Relaxed structures from a DFT study of H2O2 adsorbed on bare CoSi2(111), ending in a Si-Co-Si trilayer

They can include metastable forms and reference structures, such as a clean host or a free molecule. Learned potentials proposed many of the starting structures, and made any amorphous part.

A slab (Co27H2O2Si54), relaxed in vdW-DF2 with the first 27 atoms held:
85
Lattice="11.6053 0 0 -5.8027 10.0505 0 0 0 25.77" pbc="T T F"
Si 0 0 5.154
Si 3.869 0 5.154
Si 7.737 0 5.154
Si -1.934 3.35 5.154
Si 1.934 3.35 5.154
Si 5.802 3.35 5.154
Si -3.869 6.7 5.154
Si 0 6.7 5.154
Si 3.869 6.7 5.154
Co 0 2.234 5.944
Co 3.869 2.234 5.944
Co 7.737 2.234 5.944
Co -1.934 5.584 5.944
Co 1.934 5.584 5.944
Co 5.802 5.584 5.944
Co -3.869 8.934 5.944
Co 0 8.934 5.944
Co 3.869 8.934 5.944
Si 1.934 1.116 6.733
Si 5.802 1.116 6.733
Si 9.671 1.116 6.733
Si 0 4.466 6.733
Si 3.869 4.466 6.733
Si 7.737 4.466 6.733
Si -1.934 7.817 6.733
Si 1.934 7.817 6.733
Si 5.802 7.817 6.733
Si 0.02 2.233 8.271
Si 3.847 2.233 8.271
Si 7.745 2.256 8.28
Si 1.939 5.548 8.296
Si -1.927 5.562 8.287
Si 5.811 5.563 8.287
Si -3.864 8.945 8.286
Si -0.023 8.932 8.291
Si 3.902 8.932 8.292
Co 1.933 1.125 9.102
Co 5.786 1.141 9.105
Co 9.693 1.132 9.121
Co 0.009 4.439 9.13
Co 3.874 4.439 9.126
Co 7.747 4.467 9.145
Co -1.944 7.805 9.141
Co 1.94 7.806 9.13
Co 5.827 7.804 9.139
Si 7.733 0.012 9.68
Si 3.884 6.679 9.842
Si 3.865 0.005 9.873
Si -0.005 6.68 9.853
Si -5.789 10.049 9.903
Si 1.943 3.334 9.969
Si -1.926 3.356 9.968
Si 5.812 3.357 9.96
Si 7.745 6.681 9.987
Si 1.949 1.109 11.465
Si 5.771 1.142 11.499
Si 9.75 1.147 11.513
Si 0.02 4.414 11.495
Si 3.884 4.413 11.493
Si 7.755 4.451 11.511
Si -1.943 7.778 11.541
Si 5.854 7.789 11.531
Si 1.951 7.779 11.58
Co 7.76 0.02 11.942
Co 0.01 6.667 12.183
Co 3.899 6.669 12.169
Co -5.774 10.028 12.249
Co -1.927 10.023 12.206
Co -1.905 3.338 12.349
Co 1.95 3.31 12.343
Co 5.809 3.332 12.339
Co -3.853 6.672 12.374
Si 7.749 2.221 12.941
Si 0.043 8.97 12.933
Si 3.852 8.956 12.917
Si 3.88 2.191 13.034
Si 1.952 5.544 12.95
Si -1.915 5.562 13.034
Si 5.806 5.557 13.021
Si -3.854 8.935 13.017
Si 0.015 2.195 13.056
O 0.267 9.017 14.595
O 3.448 8.952 14.574
H 1.189 8.928 14.905
H 4.174 9.069 15.206

A slab (Co27H2O2Si54), relaxed in RPBE with the first 27 atoms held:
85
Lattice="11.4353 0 0 -5.7177 9.9033 0 0 0 25.3925" pbc="T T F"
Si 0 0 5.079
Si 3.812 0 5.079
Si 7.624 0 5.079
Si -1.905 3.301 5.079
Si 1.905 3.301 5.079
Si 5.717 3.301 5.079
Si -3.812 6.602 5.079
Si 0 6.602 5.079
Si 3.812 6.602 5.079
Co 0 2.201 5.856
Co 3.812 2.201 5.856
Co 7.624 2.201 5.856
Co -1.906 5.502 5.856
Co 1.905 5.502 5.856
Co 5.717 5.502 5.856
Co -3.812 8.803 5.856
Co 0 8.803 5.856
Co 3.812 8.803 5.856
Si 1.905 1.1 6.635
Si 5.717 1.1 6.635
Si 9.529 1.1 6.635
Si 0 4.401 6.635
Si 3.812 4.401 6.635
Si 7.624 4.401 6.635
Si -1.906 7.702 6.635
Si 1.905 7.702 6.635
Si 5.717 7.702 6.635
Si -0.005 2.202 8.165
Si 3.83 2.192 8.161
Si 7.624 2.204 8.163
Si -1.906 5.489 8.163
Si 1.906 5.499 8.17
Si 5.726 5.488 8.166
Si -3.803 8.811 8.167
Si -0.002 8.806 8.17
Si 3.811 8.814 8.175
Co 1.915 1.111 8.966
Co 5.734 1.095 8.987
Co 9.523 1.105 9.002
Co 0.002 4.394 8.981
Co 3.819 4.383 8.978
Co 7.627 4.399 8.988
Co -1.905 7.696 8.979
Co 1.903 7.715 9.004
Co 5.726 7.702 8.987
Si 0.006 0.004 9.714
Si 3.816 6.593 9.683
Si -1.897 9.902 9.744
Si 7.633 0.008 9.818
Si -1.904 3.305 9.798
Si 1.906 3.299 9.784
Si 5.729 3.293 9.794
Si -0.002 6.597 9.752
Si 7.627 6.59 9.784
Si 1.928 1.109 11.288
Si 5.716 1.089 11.307
Si 9.52 1.104 11.346
Si 0.01 4.397 11.304
Si 3.825 4.356 11.301
Si 7.633 4.4 11.309
Si -1.943 7.665 11.297
Si 1.911 7.727 11.341
Si 5.743 7.694 11.335
Co 0.017 0.007 12.014
Co 3.822 6.574 11.971
Co -1.883 3.311 12.139
Co 1.915 3.29 12.123
Co 5.716 3.271 12.138
Co 0.002 6.617 12.08
Co 7.618 6.585 12.135
Co -1.894 9.884 12.064
Co 7.638 0.041 12.163
Si 1.908 5.49 12.699
Si 5.711 5.473 12.75
Si -3.799 8.81 12.74
Si 0.019 2.199 12.755
Si 3.8 2.179 12.776
Si 7.647 2.29 12.761
Si -1.891 5.508 12.789
Si -0.068 8.765 12.77
Si 3.856 8.78 12.772
O 0.855 9.398 14.082
O 3.69 8.688 14.465
H 1.505 8.809 14.516
H 4.248 8.013 14.882
